Relaxed structures: I-42d CuBS2(101) on I-42m NiSi3P4(100)

2 cells of CuBS2(101) on 1 of NiSi3P4(100), with [010] along [010]; the film is strained by +3.6% and +0.4% in the plane and −1.8% along its normal. The learned potential PET-MAD placed the film on the substrate, for up to three pairs of terminations. DFT then relaxed up to 6 Å on each side of the interface, with the rest of the substrate held and the rest of the film rigid, and the same atoms of each slab alone.

The interface (20 B, 20 Cu, 9 Ni, 36 P, 40 S and 27 Si atoms), relaxed in r2SCAN+rVV10:
152
Lattice="5.1548 0 0 0 10.3379 0 0 0 57.6" pbc="T T F"
P 4.309 2.112 6.792
P 0.665 3.817 6.77
Si 2.992 7.216 7.723
Si 2.526 2.878 7.949
Si 4.815 5.405 8.147
Ni 4.633 0.559 8.285
P 1.307 1.265 9.086
P 3.951 8.951 9.062
P 1.39 6.361 9.273
P 3.64 4.067 9.548
Si 5.049 2.52 10.423
Si 2.655 10.29 10.38
Si 0.144 7.797 10.477
Ni 2.431 5.259 10.838
P 3.894 1.187 11.828
P 1.215 3.823 11.797
P 3.898 6.489 11.775
P 1.304 9.158 11.84
Ni 0 0 13.087
Si 2.577 2.584 13.087
Si 0 5.169 13.087
Si 2.577 7.753 13.087
P 1.245 1.228 14.332
P 3.91 9.11 14.332
P 3.823 3.942 14.419
P 1.332 6.396 14.419
Si 2.577 0 15.664
Si 0 2.584 15.664
Ni 2.577 5.169 15.664
Si 0 7.753 15.664
P 1.332 3.942 16.909
P 3.823 6.396 16.909
P 3.91 1.228 16.996
P 1.245 9.11 16.996
Ni 0 0 18.241
Si 2.577 2.584 18.241
Si 0 5.169 18.241
Si 2.577 7.753 18.241
P 1.245 1.228 19.487
P 3.91 9.11 19.487
P 3.823 3.942 19.574
P 1.332 6.396 19.574
Si 2.577 0 20.819
Si 0 2.584 20.819
Ni 2.577 5.169 20.819
Si 0 7.753 20.819
P 1.332 3.942 22.064
P 3.823 6.396 22.064
P 3.91 1.228 22.151
P 1.245 9.11 22.151
Ni 0 0 23.396
Si 2.577 2.584 23.396
Si 0 5.169 23.396
Si 2.577 7.753 23.396
P 1.268 1.216 24.629
P 3.809 3.937 24.736
P 1.327 6.423 24.706
P 3.899 9.11 24.666
Si 0.026 2.571 25.939
Ni 2.579 5.214 25.935
Si 0 7.733 25.998
Si 2.52 10.294 26.022
P 1.228 4.046 27.148
P 3.776 6.481 27.24
P 3.95 1.176 27.287
P 1.217 9.051 27.42
Si 2.512 2.605 28.301
Si 0.061 5.394 28.619
Si 2.944 8.088 28.718
Ni 4.873 10.093 28.707
P 1.293 1.201 29.462
P 3.919 3.761 29.654
Cu 1.704 6.392 29.863
Cu 3.092 0.132 30.398
Cu 0.177 2.54 30.883
S 4.923 9.29 30.903
S 2.365 4.457 30.968
Cu 3.267 7.741 31.123
S 4.664 6.008 32.189
S 2.057 0.862 32.27
B 0.738 9.737 32.523
B 3.365 4.63 32.598
S 1.794 8.1 32.935
S 4.372 2.922 32.957
B 0.786 6.532 33.544
B 3.407 1.322 33.599
S 2.065 5.072 33.955
S 4.668 10.21 33.951
Cu 0.77 3.308 34.583
Cu 3.331 8.473 34.577
S 2.387 1.788 35.182
S 4.959 6.965 35.17
Cu 0.829 0.221 35.746
Cu 3.406 5.389 35.746
S 4.679 3.643 36.464
S 2.102 8.812 36.464
B 3.386 2.193 36.791
B 0.809 7.362 36.791
S 4.38 0.593 37.32
S 1.803 5.762 37.32
B 0.812 4.164 37.852
B 3.389 9.332 37.852
S 2.101 2.711 38.176
S 4.679 7.88 38.176
Cu 0.831 0.962 38.895
Cu 3.408 6.131 38.895
S 4.956 4.554 39.459
S 2.379 9.723 39.459
Cu 3.406 2.975 40.025
Cu 0.829 8.144 40.025
S 4.679 1.229 40.742
S 2.102 6.398 40.742
B 0.809 4.948 41.07
B 3.386 10.117 41.07
S 1.803 3.348 41.598
S 4.38 8.517 41.598
B 0.812 1.75 42.131
B 3.389 6.919 42.131
S 2.101 0.297 42.455
S 4.679 5.466 42.455
Cu 3.408 3.717 43.173
Cu 0.831 8.886 43.173
S 4.956 2.14 43.738
S 2.379 7.309 43.738
Cu 3.406 0.561 44.303
Cu 0.829 5.73 44.303
S 2.102 3.984 45.021
S 4.679 9.153 45.021
B 0.809 2.534 45.348
B 3.386 7.702 45.348
S 1.803 0.934 45.877
S 4.38 6.103 45.877
B 3.386 4.499 46.395
B 0.809 9.668 46.395
S 4.672 3.061 46.731
S 2.095 8.229 46.731
Cu 3.393 1.33 47.521
Cu 0.816 6.499 47.521
S 2.384 4.888 47.986
S 4.961 10.057 47.986
Cu 0.77 3.401 48.602
Cu 3.348 8.57 48.602
S 2.006 1.646 49.309
S 4.584 6.815 49.309
B 0.757 0.037 49.624
B 3.335 5.206 49.624
B 3.643 1.975 50.071
B 1.066 7.144 50.071
S 4.349 3.695 50.276
S 1.772 8.864 50.276
S 4.625 0.629 50.887
S 2.047 5.798 50.887

The strained slab of I-42d CuBS2(101) alone (20 B, 20 Cu and 40 S atoms), relaxed in r2SCAN+rVV10:
80
Lattice="5.1548 0 0 0 10.3379 0 0 0 33.6" pbc="T T F"
S 2.638 4.145 6.724
S 0.061 9.314 6.724
Cu 3.438 0.073 6.876
Cu 0.86 5.242 6.876
Cu 1.024 2.853 7.737
Cu 3.602 8.022 7.737
S 2.013 0.899 8.199
S 4.59 6.067 8.2
B 3.292 4.572 8.458
B 0.715 9.741 8.458
S 4.351 2.98 8.987
S 1.774 8.149 8.987
B 3.379 1.389 9.56
B 0.802 6.558 9.56
S 2.069 5.103 9.9
S 4.646 10.272 9.9
Cu 0.775 3.353 10.579
Cu 3.352 8.522 10.579
S 2.365 1.817 11.162
S 4.942 6.986 11.162
Cu 0.808 0.249 11.728
Cu 3.386 5.418 11.728
S 4.659 3.671 12.445
S 2.081 8.84 12.445
B 3.365 2.221 12.773
B 0.788 7.39 12.773
S 4.36 0.621 13.301
S 1.782 5.79 13.301
B 0.791 4.192 13.834
B 3.368 9.361 13.834
S 2.081 2.739 14.158
S 4.658 7.908 14.158
Cu 0.81 0.99 14.876
Cu 3.387 6.159 14.876
S 4.935 4.583 15.441
S 2.358 9.752 15.441
Cu 3.386 3.004 16.006
Cu 0.808 8.173 16.006
S 4.659 1.257 16.724
S 2.081 6.426 16.724
B 0.788 4.976 17.051
B 3.365 10.145 17.051
S 1.782 3.376 17.58
S 4.36 8.545 17.58
B 0.791 1.778 18.112
B 3.368 6.947 18.112
S 2.081 0.325 18.437
S 4.658 5.494 18.437
Cu 3.387 3.745 19.155
Cu 0.81 8.914 19.155
S 4.935 2.169 19.72
S 2.358 7.338 19.72
Cu 3.386 0.59 20.285
Cu 0.808 5.759 20.285
S 2.081 4.012 21.002
S 4.659 9.181 21.002
B 0.788 2.562 21.33
B 3.365 7.731 21.33
S 1.782 0.962 21.858
S 4.36 6.131 21.858
B 3.365 4.527 22.377
B 0.788 9.696 22.377
S 4.651 3.089 22.712
S 2.074 8.258 22.712
Cu 3.373 1.358 23.503
Cu 0.795 6.527 23.503
S 2.363 4.917 23.968
S 4.94 10.086 23.968
Cu 0.75 3.429 24.583
Cu 3.327 8.598 24.583
S 1.986 1.675 25.29
S 4.563 6.844 25.29
B 0.737 0.066 25.606
B 3.314 5.235 25.606
B 3.623 2.003 26.052
B 1.045 7.172 26.052
S 4.328 3.723 26.257
S 1.751 8.892 26.257
S 4.604 0.657 26.869
S 2.027 5.826 26.869

The interface (20 B, 20 Cu, 9 Ni, 36 P, 40 S and 27 Si atoms), relaxed in r2SCAN+rVV10:
152
Lattice="5.1548 0 0 0 10.3379 0 0 0 57.6" pbc="T T F"
P 1.704 4.576 6.664
P 3.296 6.228 6.728
Si 2.792 2.784 7.72
Si 5.099 5.339 7.996
Si 2.261 7.88 8.066
Ni 0.871 9.695 8.396
P 1.3 1.422 8.955
P 4.037 9.041 9.056
P 3.863 3.975 9.329
P 1.308 6.384 9.477
Si 2.551 10.32 10.243
Si 5.148 2.533 10.454
Ni 2.603 5.135 10.643
Si 0.029 7.822 10.563
P 3.869 1.187 11.769
P 1.305 3.881 11.753
P 3.838 6.439 11.773
P 1.314 9.171 11.822
Ni 0 0 13.061
Si 2.577 2.584 13.061
Si 0 5.169 13.061
Si 2.577 7.753 13.061
P 1.245 1.228 14.306
P 3.91 9.11 14.306
P 3.823 3.942 14.393
P 1.332 6.396 14.393
Si 2.577 0 15.639
Si 0 2.584 15.639
Ni 2.577 5.169 15.639
Si 0 7.753 15.639
P 1.332 3.942 16.884
P 3.823 6.396 16.884
P 3.91 1.228 16.971
P 1.245 9.11 16.971
Ni 0 0 18.216
Si 2.577 2.584 18.216
Si 0 5.169 18.216
Si 2.577 7.753 18.216
P 1.245 1.228 19.461
P 3.823 3.942 19.548
P 1.332 6.396 19.548
P 3.91 9.11 19.461
Si 2.577 0 20.793
Si 0 2.584 20.793
Ni 2.577 5.169 20.793
Si 0 7.753 20.793
P 1.332 3.942 22.038
P 3.823 6.396 22.038
P 3.91 1.228 22.125
P 1.245 9.11 22.125
Ni 0 0 23.371
Si 2.577 2.584 23.371
Si 0 5.169 23.371
Si 2.577 7.753 23.371
P 1.283 1.201 24.638
P 3.914 9.117 24.614
P 3.839 3.895 24.676
P 1.283 6.459 24.698
Ni 2.519 5.127 25.806
Si 5.139 2.531 25.954
Si 5.116 7.801 26.014
Si 2.641 10.328 26.015
P 1.329 3.905 27.098
P 3.695 6.373 27.064
P 4.003 1.173 27.427
P 1.312 9.138 27.369
Si 5.054 5.131 28.358
Si 2.176 2.278 28.5
Si 2.621 7.713 28.61
Ni 0.613 0.455 28.661
P 3.879 3.555 29.535
P 0.798 6.732 29.615
Cu 0.508 2.314 30.17
Cu 4.268 8.261 30.162
S 0.549 9.888 30.877
S 3.084 4.554 31.204
Cu 1.616 6.253 31.611
Cu 4.397 0.993 31.931
S 2.934 8.049 32.188
S 0.357 2.91 32.361
B 1.554 9.484 32.49
B 4.169 4.267 32.723
S 2.561 0.76 33.062
S 0.017 5.909 33.162
B 4.203 7.534 33.634
B 1.641 2.359 33.713
S 0.358 8.953 33.97
S 2.906 3.791 34.113
Cu 4.177 0.35 34.655
Cu 1.634 5.579 34.71
S 0.618 1.905 35.295
S 3.206 7.121 35.267
Cu 4.233 3.496 35.855
Cu 1.656 8.665 35.855
S 2.929 0.074 36.572
S 0.352 5.243 36.572
B 1.636 1.524 36.9
B 4.213 6.693 36.9
S 2.63 3.124 37.428
S 0.052 8.293 37.428
B 1.639 4.722 37.961
B 4.216 9.891 37.961
S 0.351 1.006 38.285
S 2.928 6.175 38.285
Cu 4.235 2.755 39.003
Cu 1.658 7.924 39.003
S 0.628 4.332 39.568
S 3.206 9.501 39.568
Cu 1.656 0.742 40.133
Cu 4.233 5.91 40.133
S 2.929 2.488 40.851
S 0.352 7.657 40.851
B 1.636 3.938 41.178
B 4.213 9.107 41.178
S 0.052 0.369 41.707
S 2.63 5.538 41.707
B 4.216 1.967 42.239
B 1.639 7.136 42.239
S 0.351 3.42 42.564
S 2.928 8.589 42.564
Cu 1.658 0 43.282
Cu 4.235 5.169 43.282
S 3.206 1.577 43.847
S 0.628 6.746 43.847
Cu 1.656 3.155 44.412
Cu 4.233 8.325 44.412
S 2.929 4.902 45.129
S 0.352 10.071 45.129
B 4.213 1.183 45.457
B 1.636 6.352 45.457
S 0.052 2.783 45.986
S 2.63 7.952 45.986
B 4.213 4.387 46.504
B 1.636 9.556 46.504
S 2.922 0.656 46.839
S 0.344 5.825 46.839
Cu 1.643 2.387 47.63
Cu 4.22 7.556 47.63
S 3.211 3.997 48.095
S 0.633 9.166 48.095
Cu 4.175 0.316 48.711
Cu 1.597 5.485 48.711
S 0.256 2.071 49.417
S 2.833 7.239 49.417
B 4.162 3.68 49.733
B 1.585 8.849 49.733
B 1.893 1.742 50.179
B 4.471 6.911 50.179
S 2.599 0.022 50.384
S 0.021 5.191 50.384
S 2.874 3.088 50.996
S 0.297 8.257 50.996

The interface (20 B, 20 Cu, 9 Ni, 36 P, 40 S and 27 Si atoms), relaxed in r2SCAN+rVV10:
152
Lattice="5.1548 0 0 0 10.3379 0 0 0 57.6" pbc="T T F"
P 0.665 3.817 6.846
P 4.309 2.112 6.868
Si 2.992 7.216 7.8
Si 2.526 2.878 8.025
Si 4.815 5.405 8.223
Ni 4.633 0.559 8.361
P 3.951 8.951 9.138
P 1.307 1.265 9.163
P 1.39 6.361 9.35
P 3.64 4.067 9.624
Si 5.049 2.52 10.499
Si 2.655 10.29 10.456
Si 0.144 7.797 10.554
Ni 2.431 5.259 10.914
P 3.894 1.187 11.904
P 1.215 3.823 11.873
P 3.898 6.489 11.852
P 1.304 9.158 11.916
Ni 0 0 13.163
Si 2.577 2.584 13.163
Si 0 5.169 13.163
Si 2.577 7.753 13.163
P 1.245 1.228 14.408
P 3.91 9.11 14.408
P 3.823 3.942 14.495
P 1.332 6.396 14.495
Si 2.577 0 15.74
Si 0 2.584 15.74
Ni 2.577 5.169 15.74
Si 0 7.753 15.74
P 1.332 3.942 16.986
P 3.823 6.396 16.986
P 3.91 1.228 17.073
P 1.245 9.11 17.073
Ni 0 0 18.318
Si 2.577 2.584 18.318
Si 0 5.169 18.318
Si 2.577 7.753 18.318
P 1.245 1.228 19.563
P 3.823 3.942 19.65
P 1.332 6.396 19.65
P 3.91 9.11 19.563
Si 2.577 0 20.895
Si 0 2.584 20.895
Ni 2.577 5.169 20.895
Si 0 7.753 20.895
P 1.332 3.942 22.14
P 3.823 6.396 22.14
P 3.91 1.228 22.227
P 1.245 9.11 22.227
Ni 0 0 23.473
Si 2.577 2.584 23.473
Si 0 5.169 23.473
Si 2.577 7.753 23.473
P 1.233 1.222 24.722
P 3.93 9.076 24.746
P 3.821 3.937 24.809
P 1.327 6.451 24.77
Ni 2.643 5.29 25.966
Si 2.473 10.215 26.039
Si 5.148 2.583 26.07
Si 0.08 7.747 26.142
P 1.34 4.141 27.154
P 3.796 1.082 27.33
P 3.793 6.505 27.328
P 1.277 9.081 27.62
Si 2.373 2.548 28.336
Si 4.951 5.075 28.604
Si 3.276 8.302 28.707
Ni 4.801 10.102 28.805
P 0.489 1.779 29.369
P 4.073 3.306 29.591
S 0.106 6.386 30.392
B 3.662 7.65 30.688
S 2.514 0.801 30.818
B 1.199 2.116 31.164
S 4.779 9.252 31.181
S 2.035 3.978 31.343
B 1.181 5.577 31.892
B 3.832 0.382 32.066
S 2.521 7.051 32.154
S 5.044 1.837 32.495
Cu 3.718 3.666 32.9
Cu 1.156 8.771 32.857
S 0.147 5.225 33.5
S 2.793 10.244 33.604
Cu 3.745 6.784 34.06
Cu 1.315 1.521 34.224
S 2.49 3.337 34.805
S 5.082 8.489 34.802
B 1.174 4.776 35.13
B 3.789 9.912 35.184
S 4.763 1.195 35.685
S 2.185 6.364 35.685
B 3.771 2.793 36.217
B 1.194 7.962 36.217
S 5.061 4.246 36.542
S 2.484 9.415 36.542
Cu 1.213 0.826 37.26
Cu 3.79 5.995 37.26
S 2.761 2.403 37.825
S 0.184 7.572 37.825
Cu 1.211 3.981 38.39
Cu 3.789 9.15 38.39
S 5.062 0.559 39.107
S 2.484 5.728 39.107
B 3.768 2.009 39.435
B 1.191 7.178 39.435
S 4.763 3.609 39.964
S 2.185 8.778 39.964
B 1.194 0.038 40.496
B 3.771 5.207 40.496
S 2.484 1.491 40.82
S 5.061 6.66 40.82
Cu 1.213 3.24 41.538
Cu 3.79 8.409 41.538
S 2.761 4.817 42.103
S 0.184 9.986 42.103
Cu 3.789 1.226 42.669
Cu 1.211 6.395 42.669
S 5.062 2.973 43.386
S 2.484 8.142 43.386
B 3.768 4.423 43.713
B 1.191 9.592 43.713
S 2.185 0.854 44.242
S 4.763 6.023 44.242
B 1.194 2.453 44.775
B 3.771 7.621 44.775
S 2.484 3.905 45.099
S 5.061 9.074 45.099
Cu 3.79 0.485 45.817
Cu 1.213 5.654 45.817
S 0.197 2.047 46.379
S 2.774 7.216 46.379
Cu 3.765 3.583 46.945
Cu 1.188 8.752 46.945
S 2.473 0.165 47.65
S 5.051 5.334 47.65
B 1.203 1.624 47.983
B 3.78 6.793 47.983
S 2.187 3.215 48.542
S 4.764 8.384 48.542
B 1.135 4.802 49.083
B 3.713 9.971 49.083
S 4.996 1.138 49.337
S 2.418 6.307 49.337
Cu 4.031 3.095 49.796
Cu 1.453 8.264 49.796
Cu 1.277 0.315 50.644
Cu 3.855 5.484 50.644
S 0.467 4.374 50.815
S 3.045 9.543 50.815

The strained slab of I-42d CuBS2(101) alone (20 B, 20 Cu and 40 S atoms), relaxed in r2SCAN+rVV10:
80
Lattice="5.1548 0 0 0 10.3379 0 0 0 33.6" pbc="T T F"
S 2.443 0.906 6.724
S 5.02 6.075 6.724
S 2.16 3.956 7.348
S 4.737 9.125 7.349
B 1.456 2.233 7.557
B 4.033 7.402 7.557
B 3.723 0.299 7.988
B 1.145 5.468 7.988
S 4.968 1.903 8.307
S 2.391 7.071 8.307
Cu 3.731 3.654 8.998
Cu 1.153 8.823 8.999
S 0.183 5.157 9.628
S 2.76 10.326 9.628
Cu 1.179 1.6 10.075
Cu 3.756 6.769 10.075
S 2.483 3.324 10.879
S 5.06 8.492 10.879
B 1.191 4.766 11.216
B 3.769 9.934 11.216
S 4.77 1.203 11.741
S 2.192 6.372 11.741
B 3.778 2.802 12.273
B 1.201 7.971 12.273
S 5.068 4.254 12.598
S 2.491 9.423 12.598
Cu 1.22 0.835 13.316
Cu 3.797 6.003 13.316
S 2.768 2.411 13.881
S 0.191 7.58 13.881
Cu 1.218 3.99 14.446
Cu 3.796 9.159 14.446
S 5.069 0.567 15.163
S 2.491 5.736 15.163
B 3.776 2.018 15.491
B 1.198 7.187 15.491
S 4.77 3.618 16.02
S 2.192 8.786 16.02
B 1.201 0.047 16.552
B 3.778 5.216 16.552
S 2.491 1.499 16.876
S 5.068 6.668 16.876
Cu 1.22 3.248 17.594
Cu 3.797 8.418 17.594
S 2.768 4.825 18.159
S 0.191 9.994 18.159
Cu 3.796 1.235 18.724
Cu 1.218 6.404 18.724
S 5.069 2.982 19.442
S 2.491 8.15 19.442
B 3.776 4.432 19.769
B 1.198 9.601 19.769
S 2.192 0.863 20.298
S 4.77 6.032 20.298
B 1.201 2.461 20.831
B 3.778 7.63 20.831
S 2.491 3.913 21.155
S 5.068 9.082 21.155
Cu 3.797 0.494 21.873
Cu 1.22 5.663 21.873
S 0.204 2.055 22.435
S 2.781 7.224 22.435
Cu 3.772 3.591 23.001
Cu 1.195 8.76 23.001
S 2.48 0.173 23.706
S 5.058 5.342 23.706
B 1.21 1.632 24.039
B 3.787 6.801 24.039
S 2.194 3.223 24.598
S 4.771 8.392 24.598
B 1.143 4.81 25.139
B 3.72 9.979 25.139
S 5.003 1.147 25.393
S 2.425 6.316 25.393
Cu 4.038 3.103 25.852
Cu 1.46 8.272 25.852
Cu 1.284 0.324 26.7
Cu 3.862 5.493 26.7
S 0.474 4.382 26.871
S 3.052 9.551 26.871
